Relaxed surfaces of HfTaN2 (P63/mmc)

Miller indices refer to the conventional cell with roughly a = 3.1 Å, c = 10.8 Å. A slab's termination, or an adsorbate's site, needn't be the most stable one. Unless it was free, the lattice is the bulk crystal's, which may come from another functional.

A (10-10) slab (8 Hf, 16 N and 8 Ta atoms), relaxed in r2SCAN:
32
Lattice="3.0544 0 0 0 10.9405 0 0 0 26.4623" pbc="T T F"
Ta 1.527 2.735 7.773
N 0 1.354 8.391
N 0 4.116 8.391
Hf 1.527 0.053 9.292
Hf 1.527 5.418 9.292
N 0 6.813 10.059
N 0 9.598 10.059
Ta 0 2.735 10.252
Ta 1.527 8.205 10.912
N 1.527 1.361 11.028
N 1.527 4.11 11.028
Hf 0 5.482 11.948
Hf 0 10.929 11.948
N 1.527 6.891 12.739
N 1.527 9.519 12.739
Ta 1.527 2.735 12.887
Ta 0 8.205 13.575
N 0 1.421 13.723
N 0 4.049 13.723
Hf 1.527 0.012 14.514
Hf 1.527 5.459 14.514
N 0 6.831 15.435
N 0 9.58 15.435
Ta 0 2.735 15.551
Ta 1.527 8.205 16.211
N 1.527 1.343 16.403
N 1.527 4.127 16.403
Hf 0 5.523 17.171
Hf 0 10.888 17.171
N 1.527 6.825 18.071
N 1.527 9.586 18.071
Ta 0 8.205 18.689

A (10-11) slab (16 Hf, 32 N and 16 Ta atoms), relaxed in r2SCAN:
64
Lattice="3.0544 0 0 0 22.5114 0 0 0 25.2843" pbc="T T F"
Hf 0 5.243 7.547
Ta 0 13.561 7.883
Ta 1.527 2.562 8.029
N 0 1.016 8.241
N 1.527 12.089 8.222
N 1.527 6.436 8.65
N 1.527 14.79 8.768
N 0 17.941 8.756
Hf 0 10.636 8.851
Hf 1.527 22.104 8.855
N 0 3.588 9.11
N 1.527 9.107 9.283
N 0 20.578 9.266
Hf 0 16.143 9.602
Ta 1.527 18.954 9.726
Ta 0 7.553 9.81
Hf 1.527 4.747 10.109
Ta 1.527 13.065 10.316
Ta 0 1.871 10.482
N 0 11.548 10.808
N 1.527 0.349 10.882
N 1.527 17.031 11.037
N 0 5.773 11.328
Hf 1.527 9.966 11.409
N 0 14.197 11.381
Hf 0 21.278 11.412
N 1.527 2.988 11.637
N 0 8.383 11.849
N 1.527 19.666 11.808
Ta 0 18.176 12.263
Ta 1.527 6.932 12.41
Hf 1.527 15.331 12.445
Hf 0 4.072 12.84
Ta 0 12.472 12.875
Ta 1.527 1.227 13.021
N 1.527 11.02 13.435
N 0 22.249 13.476
N 0 16.415 13.648
N 1.527 5.206 13.904
Hf 0 9.437 13.875
Hf 1.527 20.636 13.872
N 1.527 13.63 13.956
N 0 2.372 14.247
N 0 19.054 14.402
N 1.527 7.855 14.476
Ta 1.527 17.532 14.803
Ta 0 6.339 14.968
Hf 0 14.656 15.176
Ta 1.527 11.85 15.475
Ta 0 0.449 15.559
Hf 1.527 3.261 15.683
N 0 10.296 16.002
N 1.527 21.337 16.018
N 1.527 15.815 16.174
Hf 1.527 8.768 16.434
Hf 0 19.811 16.429
N 1.527 1.463 16.528
N 0 4.613 16.516
N 0 12.967 16.635
N 1.527 18.388 17.044
N 0 7.315 17.062
Ta 0 16.842 17.255
Ta 1.527 5.843 17.402
Hf 1.527 14.16 17.738

A (20-21) slab (16 Hf, 32 N and 16 Ta atoms), relaxed in r2SCAN with the first 27 atoms held:
64
Lattice="3.0544 0 0 1.5272 22.0402 0 0 0 27.036" pbc="T T F"
Ta 3.054 13.153 11.439
Hf 1.527 21.405 11.548
Ta 1.527 7.617 11.658
N 3.054 17.256 11.935
Hf 3.054 4.796 12.205
N 1.527 11.72 12.154
N 3.054 19.912 12.256
N 1.527 14.376 12.475
Ta 1.527 1.975 12.752
Hf 3.054 10.226 12.861
Ta 1.527 18.478 12.971
N 1.527 6.077 13.248
N 3.054 0.541 13.467
Hf 3.054 15.657 13.518
N 1.527 8.733 13.569
N 3.054 3.197 13.788
Ta 1.527 12.836 14.065
Hf 3.054 21.088 14.175
Ta 3.054 7.299 14.284
N 1.527 16.939 14.561
Hf 1.527 4.478 14.831
N 3.054 11.402 14.78
N 1.527 19.595 14.882
N 3.054 14.058 15.101
Ta 3.054 1.657 15.378
Hf 1.527 9.909 15.488
Ta 3.054 18.161 15.597
Ta 1.527 2.594 7.742
N 3.054 1.144 8.185
Hf 3.054 16.269 8.284
N 3.054 3.898 8.525
Hf 3.054 21.776 8.928
Ta 1.527 13.562 8.993
N 1.527 17.587 9.226
N 3.054 12.025 9.41
Hf 1.527 5.104 9.574
N 1.527 20.311 9.559
N 3.054 14.724 9.936
Ta 3.054 2.298 10.181
Hf 1.527 10.652 10.229
Ta 3.054 18.813 10.284
N 3.054 6.362 10.556
N 1.527 0.836 10.805
Hf 1.527 16.011 10.832
N 3.054 9.161 10.881
N 1.527 3.566 11.127
N 3.054 5.694 15.907
N 1.527 0.157 16.149
N 3.054 8.422 16.228
Hf 1.527 15.229 16.424
N 1.527 2.908 16.475
Ta 3.054 12.433 16.728
Hf 1.527 20.738 16.773
Ta 1.527 6.946 16.856
N 3.054 16.602 17.226
Hf 3.054 4.144 17.464
N 1.527 10.911 17.482
N 1.527 13.567 17.52
N 3.054 19.338 17.554
Ta 1.527 17.892 18.022
Hf 3.054 9.476 18.108
N 1.527 5.345 18.512
N 1.527 8.084 18.861
Ta 3.054 6.636 19.303
